Relaxed surfaces of La2FeB10 (Pbam)

Miller indices refer to the conventional cell with roughly a = 5.6 Å, b = 11.2 Å, c = 4.2 Å. A slab's termination, or an adsorbate's site, needn't be the most stable one. Unless it was free, the lattice is the bulk crystal's, which may come from another functional.

A (001) slab (120 B, 12 Fe and 24 La atoms), relaxed in r2SCAN with the first 52 atoms held:
156
Lattice="11.3445 0 0 0 11.388 0 0 0 27.4684" pbc="T T F"
La 7.208 1.136 12.049
La 1.536 1.711 12.049
La 9.807 3.976 12.049
La 4.134 4.565 12.049
La 7.208 6.83 12.049
La 1.536 7.405 12.049
La 9.807 9.67 12.049
La 4.134 10.259 12.049
B 10.068 1.153 12.909
B 4.396 1.694 12.909
B 6.952 3.998 12.909
B 1.279 4.543 12.909
B 10.068 6.847 12.909
B 4.396 7.388 12.909
B 6.952 9.692 12.909
B 1.279 10.237 12.909
B 9.224 0.212 14.164
B 5.209 0.733 14.164
B 3.438 0.88 14.164
B 9.11 1.967 14.164
B 10.881 2.114 14.164
B 3.552 2.635 14.164
Fe 5.669 2.851 14.164
B 7.792 3.06 14.164
B 0.465 3.579 14.164
B 2.234 3.726 14.164
B 7.907 4.815 14.164
B 6.138 4.962 14.164
B 2.119 5.481 14.164
Fe 11.341 5.69 14.164
B 9.224 5.906 14.164
B 5.209 6.427 14.164
B 3.438 6.574 14.164
B 9.11 7.661 14.164
B 10.881 7.808 14.164
B 3.552 8.329 14.164
Fe 5.669 8.545 14.164
B 7.792 8.754 14.164
B 0.465 9.273 14.164
B 2.234 9.42 14.164
B 7.907 10.509 14.164
B 6.138 10.656 14.164
B 2.119 11.175 14.164
Fe 11.341 11.384 14.164
B 10.068 1.153 15.419
B 4.396 1.694 15.419
B 6.952 3.998 15.419
B 1.279 4.543 15.419
B 10.068 6.847 15.419
B 4.396 7.388 15.419
B 6.952 9.692 15.419
B 1.279 10.237 15.419
La 7.157 1.219 8.053
La 1.485 1.628 8.053
La 9.86 4.066 8.053
La 4.188 4.475 8.053
La 7.157 6.913 8.053
La 1.485 7.322 8.053
La 9.86 9.76 8.053
La 4.188 10.169 8.053
B 10.051 1.186 8.656
B 4.379 1.661 8.656
B 6.965 4.034 8.656
B 1.292 4.507 8.656
B 10.051 6.88 8.656
B 4.379 7.355 8.656
B 6.965 9.728 8.656
B 1.292 10.201 8.656
Fe 0 -0.001 9.89
B 9.217 0.24 9.939
B 5.206 0.729 9.936
B 3.448 0.854 9.942
B 9.12 1.993 9.942
B 10.878 2.118 9.936
B 3.545 2.607 9.939
Fe 5.672 2.848 9.89
B 7.799 3.088 9.938
B 0.467 3.575 9.937
B 2.224 3.701 9.942
B 7.897 4.84 9.942
B 6.139 4.966 9.937
B 2.127 5.453 9.938
Fe 0 5.693 9.89
B 9.217 5.934 9.939
B 5.206 6.423 9.936
B 3.448 6.548 9.942
B 9.12 7.687 9.942
B 10.878 7.812 9.936
B 3.545 8.301 9.939
Fe 5.672 8.542 9.89
B 7.799 8.782 9.938
B 0.467 9.269 9.937
B 2.224 9.395 9.942
B 7.897 10.534 9.942
B 6.139 10.66 9.937
B 2.127 11.147 9.938
B 10.082 1.145 11.19
B 4.41 1.702 11.19
B 6.935 3.993 11.19
B 1.263 4.548 11.19
B 10.082 6.839 11.19
B 4.41 7.396 11.19
B 6.935 9.687 11.19
B 1.263 10.242 11.19
La 7.204 1.14 16.283
La 1.532 1.707 16.283
La 9.812 3.982 16.286
La 4.14 4.559 16.286
La 7.204 6.834 16.283
La 1.532 7.401 16.283
La 9.812 9.676 16.286
La 4.14 10.253 16.286
B 10.068 1.132 17.152
B 4.395 1.715 17.152
B 6.95 3.979 17.153
B 1.278 4.562 17.153
B 10.068 6.826 17.152
B 4.395 7.409 17.152
B 6.95 9.673 17.153
B 1.278 10.256 17.153
B 5.223 0.694 18.324
B 10.895 2.153 18.324
B 0.451 3.539 18.323
B 6.123 5.002 18.323
B 5.223 6.388 18.324
B 10.895 7.847 18.324
B 0.451 9.233 18.323
B 6.123 10.696 18.323
B 9.178 0.179 18.35
B 3.424 0.882 18.366
B 9.097 1.965 18.366
B 3.506 2.668 18.35
B 7.84 3.027 18.351
B 2.249 3.729 18.367
B 7.921 4.812 18.367
B 2.167 5.514 18.351
B 9.178 5.873 18.35
B 3.424 6.576 18.366
B 9.097 7.659 18.366
B 3.506 8.362 18.35
B 7.84 8.721 18.351
B 2.249 9.423 18.367
B 7.921 10.506 18.367
B 2.167 11.208 18.351
Fe 0 0 18.455
Fe 5.672 2.847 18.455
Fe 0 5.694 18.455
Fe 5.672 8.541 18.455
B 10.122 1.106 19.326
B 4.449 1.741 19.326
B 6.895 3.954 19.326
B 1.223 4.587 19.326
B 10.122 6.8 19.326
B 4.449 7.435 19.326
B 6.895 9.648 19.326
B 1.223 10.281 19.326

A (010) slab (40 B, 4 Fe and 8 La atoms), relaxed in r2SCAN:
52
Lattice="4.2293 0 0 0 11.388 0 0 0 25.7813" pbc="T T F"
B 2.115 3.792 7.911
B 2.115 9.486 7.911
B 2.115 5.475 8.054
B 2.115 11.169 8.054
La 0 1.744 8.466
La 0 7.438 8.466
B 0.833 4.529 8.782
B 3.397 4.529 8.782
B 0.833 10.223 8.782
B 3.397 10.223 8.782
B 2.115 3.583 9.63
B 2.115 9.277 9.63
Fe 2.115 0.011 10.023
Fe 2.115 5.705 10.023
B 2.115 2.123 10.538
B 2.115 7.817 10.538
B 0.856 1.136 11.324
B 3.373 1.136 11.324
B 0.856 6.83 11.324
B 3.373 6.83 11.324
La 0 3.949 11.617
La 0 9.643 11.617
B 2.115 0.198 12.171
B 2.115 5.892 12.171
B 2.115 1.954 12.292
B 2.115 7.648 12.292
B 2.115 4.802 13.49
B 2.115 10.496 13.49
B 2.115 3.045 13.61
B 2.115 8.739 13.61
La 0 1.102 14.164
La 0 6.796 14.164
B 0.856 3.985 14.458
B 3.374 3.985 14.458
B 0.856 9.679 14.458
B 3.374 9.679 14.458
B 2.115 4.97 15.245
B 2.115 10.664 15.245
Fe 2.115 2.858 15.757
Fe 2.115 8.552 15.757
B 2.115 0.739 16.151
B 2.115 6.433 16.151
B 0.833 1.681 17.002
B 3.397 1.681 17.002
B 0.833 7.375 17.002
B 3.397 7.375 17.002
La 0 4.595 17.32
La 0 10.289 17.32
B 2.115 2.629 17.726
B 2.115 8.323 17.726
B 2.115 0.945 17.873
B 2.115 6.639 17.873

A (100) slab (40 B, 4 Fe and 8 La atoms, net moment 0.7 μB), relaxed in r2SCAN with the first 22 atoms held:
52
Lattice="4.2293 0 0 0 11.3445 0 0 0 26.5097" pbc="T T F"
La 0 7.208 11.071
B 0.86 10.068 11.089
B 3.369 10.068 11.089
La 0 1.536 11.646
B 0.86 4.396 11.629
B 3.369 4.396 11.629
B 2.115 9.11 11.902
B 2.115 10.881 12.05
B 2.115 3.552 12.57
Fe 2.115 5.669 12.786
B 2.115 7.792 12.996
B 2.115 0.465 13.514
B 2.115 2.234 13.662
B 0.86 6.952 13.933
B 3.37 6.952 13.933
La 0 9.807 13.912
B 0.86 1.279 14.479
B 3.37 1.279 14.479
La 0 4.134 14.5
B 2.115 7.907 14.75
B 2.115 6.138 14.898
B 2.115 2.119 15.416
B 2.115 0.512 7.989
B 2.115 2.193 8.003
La 0 9.81 8.291
B 0.816 6.969 8.442
B 3.413 6.969 8.442
B 0.837 1.32 8.807
B 3.392 1.32 8.807
La 0 4.147 8.759
B 2.115 7.943 8.946
B 2.115 6.145 9.18
B 2.115 2.104 9.759
Fe 2.115 11.338 9.949
B 2.115 9.218 10.127
B 2.115 5.21 10.651
B 2.115 3.445 10.82
Fe 2.115 0.019 15.628
B 2.115 9.244 15.867
B 2.115 5.164 16.362
B 2.115 3.413 16.485
La 0 7.262 16.766
B 0.837 10.055 16.785
B 3.393 10.055 16.785
B 0.824 4.354 17.287
B 3.405 4.354 17.287
La 0 1.533 17.397
B 2.115 10.876 17.574
B 2.115 9.147 17.666
B 2.115 3.752 18.188
Fe 2.115 5.743 18.446
B 2.115 7.66 18.437

A (110) slab (120 B, 12 Fe and 24 La atoms, net moment 0.3 μB), relaxed in r2SCAN with the first 70 atoms held:
156
Lattice="4.2293 0 0 0 25.3866 0 0 0 31.0343" pbc="T T F"
B 2.115 3.259 12.144
B 2.115 15.953 12.144
La 0 10.744 12.263
La 0 23.437 12.263
B 2.115 0.123 12.374
B 2.115 12.816 12.374
B 2.115 4.907 12.806
B 2.115 17.6 12.806
La 0 6.981 12.909
La 0 19.674 12.909
B 2.115 1.772 13.036
B 2.115 14.466 13.036
B 0.86 0.614 13.531
B 3.369 0.614 13.531
B 2.115 8.95 13.452
B 0.86 13.308 13.531
B 3.369 13.308 13.531
B 2.115 21.643 13.452
B 2.115 12.131 13.993
B 2.115 24.825 13.993
La 0 3.378 14.294
La 0 16.072 14.294
B 2.115 5.595 14.372
B 2.115 10.464 14.378
B 2.115 18.288 14.372
B 2.115 23.158 14.378
B 0.86 9.244 14.679
B 3.37 9.244 14.679
B 0.86 21.938 14.679
B 3.37 21.938 14.679
Fe 2.115 1.233 15.136
Fe 2.115 7.583 15.129
Fe 2.115 13.927 15.136
Fe 2.115 20.277 15.129
B 0.86 5.926 15.592
B 3.369 5.926 15.592
B 0.86 18.62 15.592
B 3.369 18.62 15.592
B 2.115 4.705 15.889
B 2.115 9.575 15.894
B 2.115 17.399 15.889
B 2.115 22.268 15.894
La 0 11.786 15.979
La 0 24.48 15.979
B 2.115 3.037 16.275
B 2.115 15.73 16.275
B 0.86 1.865 16.736
B 3.37 1.865 16.736
B 0.86 14.559 16.736
B 3.37 14.559 16.736
B 2.115 6.222 16.816
B 2.115 18.915 16.816
B 2.115 0.705 17.233
B 2.115 13.398 17.233
La 0 8.19 17.352
La 0 20.883 17.352
B 2.115 10.262 17.463
B 2.115 22.955 17.463
B 2.115 2.352 17.895
B 2.115 15.046 17.895
La 0 4.427 17.998
La 0 17.12 17.998
B 2.115 11.911 18.125
B 2.115 24.605 18.125
B 2.115 6.395 18.541
B 2.115 19.089 18.541
B 0.86 10.754 18.62
B 3.369 10.754 18.62
B 0.86 23.447 18.62
B 3.369 23.447 18.62
B 2.115 3.628 8.034
La 0 9.711 8.096
B 2.115 11.48 8.543
B 0.775 3.068 8.576
B 3.455 3.068 8.576
B 0.82 15.882 8.667
B 3.41 15.882 8.667
B 2.115 24.167 8.693
B 2.115 2.042 8.791
B 2.115 14.767 8.952
B 2.115 0.377 9.197
La 0 5.817 9.18
B 2.115 8.124 9.241
B 2.115 13.06 9.226
La 0 18.673 9.218
B 2.115 20.901 9.373
B 0.841 11.854 9.627
B 3.388 11.854 9.627
B 0.817 24.528 9.618
B 3.413 24.528 9.618
Fe 2.115 10.126 10.041
Fe 2.115 16.514 10.01
Fe 2.115 22.797 9.992
Fe 2.115 3.817 10.095
B 0.861 8.462 10.476
B 3.368 8.462 10.476
B 0.844 21.167 10.52
B 3.385 21.167 10.52
La 0 1.625 10.821
B 2.115 7.253 10.768
B 2.115 12.13 10.798
B 2.115 19.94 10.812
B 2.115 24.857 10.757
La 0 14.275 10.859
B 2.115 5.61 11.203
B 2.115 18.29 11.186
B 0.855 4.435 11.668
B 3.375 4.435 11.668
B 2.115 8.777 11.713
B 0.854 17.129 11.678
B 3.375 17.129 11.678
B 2.115 21.464 11.72
B 2.115 9.574 19.057
B 2.115 22.268 19.075
La 0 0.82 19.38
B 2.115 3.083 19.462
B 2.115 7.915 19.461
La 0 13.538 19.519
B 2.115 15.699 19.517
B 2.115 20.599 19.461
B 0.863 6.697 19.769
B 3.366 6.697 19.769
B 0.86 19.378 19.776
B 3.369 19.378 19.776
Fe 2.115 5.046 20.234
Fe 2.115 11.381 20.155
Fe 2.115 17.717 20.221
Fe 2.115 24.081 20.215
B 0.859 3.374 20.698
B 3.371 3.374 20.698
B 0.84 16.032 20.694
B 3.389 16.032 20.694
B 2.115 2.174 20.976
B 2.115 7.065 21.014
B 2.115 19.715 21.002
La 0 9.354 21.113
B 2.115 14.822 21.137
La 0 21.969 21.076
B 2.115 0.496 21.309
B 2.115 13.073 21.467
B 0.807 11.99 21.675
B 3.422 11.99 21.675
B 2.115 16.431 21.761
B 0.865 24.724 21.819
B 3.365 24.724 21.819
B 2.115 3.705 21.919
La 0 5.621 22.265
B 2.115 11.047 22.285
La 0 18.295 22.33
B 2.115 8.008 22.404
B 2.115 23.59 22.403
B 2.115 20.503 22.461
B 2.115 21.983 22.839
B 2.115 9.486 22.857
B 2.115 25.253 22.945
La 0 1.653 23.026

A (120) slab (80 B, 8 Fe and 16 La atoms, net moment 3.7 μB), relaxed in r2SCAN with the first 53 atoms held:
104
Lattice="4.2293 0 0 0 16.0743 0 0 0 32.293" pbc="T T F"
Fe 2.115 9.988 12.131
La 0 7.69 12.254
La 0 3.844 12.417
B 2.115 14.366 12.788
B 2.115 1.766 12.977
B 2.115 5.775 13.178
B 0.86 10.08 13.85
B 3.37 10.08 13.85
B 2.115 11.337 13.783
B 2.115 13.042 13.945
B 2.115 8.822 13.954
B 0.86 14.295 14.05
B 3.369 14.295 14.05
Fe 2.115 16.013 14.135
B 0.86 1.657 14.235
B 3.37 1.657 14.235
B 2.115 2.909 14.334
B 2.115 7.13 14.329
B 0.86 5.875 14.431
B 3.369 5.875 14.431
B 2.115 4.612 14.498
B 2.115 10.175 15.103
B 2.115 14.188 15.304
B 2.115 1.585 15.491
La 0 12.11 15.857
La 0 8.255 16.03
Fe 2.115 5.954 16.15
La 0 3.656 16.272
La 0 15.884 16.436
B 2.115 10.332 16.806
B 2.115 13.806 16.996
B 2.115 1.741 17.197
B 2.115 7.303 17.802
B 0.86 6.046 17.868
B 3.37 6.046 17.868
B 2.115 4.788 17.972
B 2.115 9.008 17.964
B 0.86 10.261 18.068
B 3.369 10.261 18.068
Fe 2.115 11.979 18.154
B 2.115 3.096 18.348
B 0.86 13.697 18.253
B 3.37 13.697 18.253
B 0.86 1.841 18.45
B 3.369 1.841 18.45
B 2.115 14.95 18.353
B 2.115 0.578 18.516
B 2.115 6.142 19.121
B 2.115 10.154 19.323
B 2.115 13.626 19.51
La 0 8.077 19.876
La 0 4.221 20.049
Fe 2.115 1.92 20.168
La 0 0.263 8.125
Fe 2.115 13.955 8.099
La 0 4.191 8.158
La 0 11.465 8.341
B 2.115 2.311 8.73
B 2.115 5.694 9.129
B 2.115 9.911 9.187
B 2.115 15.368 9.766
B 2.115 0.994 9.91
B 0.853 14.111 9.851
B 3.376 14.111 9.851
B 0.864 2.241 10.014
B 3.366 2.241 10.014
B 2.115 12.852 9.977
Fe 2.115 3.952 10.125
B 0.843 5.731 10.28
B 3.386 5.731 10.28
B 2.115 6.966 10.279
B 2.115 8.674 10.415
B 0.865 9.933 10.429
B 3.364 9.933 10.429
B 2.115 11.194 10.4
B 2.115 14.218 11.093
B 2.115 2.146 11.285
B 2.115 5.609 11.476
La 0 0.059 11.857
La 0 12.305 12.009
La 0 15.655 20.371
La 0 11.842 20.584
B 2.115 6.323 20.81
B 2.115 9.791 21.037
B 2.115 13.738 21.146
B 0.819 2.011 21.802
B 3.41 2.011 21.802
B 2.115 3.317 21.784
B 2.115 0.648 22.001
B 2.115 4.99 21.993
B 0.843 6.208 22.019
B 3.386 6.208 22.019
Fe 2.115 7.952 22.133
B 0.843 9.673 22.251
B 3.386 9.673 22.251
B 0.833 13.855 22.311
B 3.397 13.855 22.311
B 2.115 15.053 22.265
B 2.115 10.945 22.491
B 2.115 12.64 22.475
B 2.115 2.047 22.766
B 2.115 6.232 23.178
B 2.115 9.519 23.4
La 0 7.83 24.133
